Relaxed point defects in Sr2Ga2Se5 (Pbca)

Each is one defect in a periodic cell, named by the atoms that it adds and removes. Nearby atoms may have rearranged, and its site needn't be the most stable one. Unless it was free, the lattice is the bulk crystal's, which may come from another functional.

Ga in place of one Sr atom (Ga17Se40Sr15, charge -1), relaxed in r2SCAN+rVV10:
72
Lattice="-11.6229 0 0 0 0 -12.5294 0 -13.0296 0" pbc="T T T"
Se -3.066 -10.315 -12.395
Ga -0.052 -10.267 -12.439
Se -2.735 -3.8 -12.371
Sr -5.796 -3.942 -12.203
Ga -3.111 -12.657 -12.077
Ga -2.606 -6.154 -12.099
Se -0.792 -7.4 -11.151
Se -4.961 -0.888 -11.139
Se -4.725 -6.838 -11.044
Se -1.077 -0.379 -10.972
Se -8.594 -6.016 -10.787
Se -8.792 -12.482 -10.735
Ga -6.491 -12.425 -10.024
Ga -10.897 -5.886 -10.044
Se -5.876 -10.163 -9.779
Se -11.519 -3.633 -9.78
Sr -8.82 -9.103 -9.565
Sr -8.675 -2.443 -9.465
Sr -2.891 -9.028 -9.409
Sr -2.858 -2.481 -9.35
Se -5.729 -3.645 -9.04
Se -0.09 -10.137 -8.943
Ga -0.712 -12.374 -8.798
Ga -5.095 -5.902 -8.806
Se -2.789 -5.996 -8.069
Se -3.023 -12.512 -8.022
Se -10.539 -6.848 -7.808
Se -6.86 -0.341 -7.774
Se -6.641 -7.425 -7.74
Se -10.808 -0.884 -7.677
Ga -8.981 -12.687 -6.71
Ga -8.433 -6.177 -6.739
Sr -5.804 -10.476 -6.632
Sr -11.58 -3.948 -6.62
Se -8.527 -3.816 -6.454
Se -8.854 -10.335 -6.438
Se -3.063 -9.223 -6.104
Se -2.719 -2.715 -6.093
Sr -0.002 -9.097 -5.957
Ga -3.165 -6.872 -5.851
Sr -5.774 -2.567 -5.933
Ga -2.61 -0.355 -5.814
Se -4.989 -5.63 -4.886
Se -0.793 -12.146 -4.846
Se -1.058 -6.182 -4.777
Se -4.721 -12.702 -4.741
Se -8.811 -7.051 -4.517
Se -8.589 -0.539 -4.491
Ga -6.509 -7.146 -3.767
Ga -10.887 -0.616 -3.699
Se -5.869 -9.394 -3.525
Se -11.533 -2.874 -3.506
Sr -8.74 -10.549 -3.195
Sr -8.675 -4.031 -3.203
Sr -2.906 -10.558 -3.056
Sr -2.857 -4.042 -3.083
Se -0.064 -9.375 -2.789
Se -5.72 -2.884 -2.772
Ga -0.705 -7.134 -2.534
Ga -5.086 -0.632 -2.507
Se -3.007 -7.034 -1.792
Se -2.784 -0.545 -1.77
Se -10.587 -12.652 -1.49
Se -6.867 -6.166 -1.549
Se -6.625 -12.145 -1.42
Se -10.784 -5.629 -1.436
Ga -8.97 -6.896 -0.477
Sr -5.826 -9.093 -0.355
Ga -8.48 -0.31 -0.438
Se -8.872 -9.239 -0.251
Sr -11.607 -2.533 -0.341
Se -8.553 -2.68 -0.187
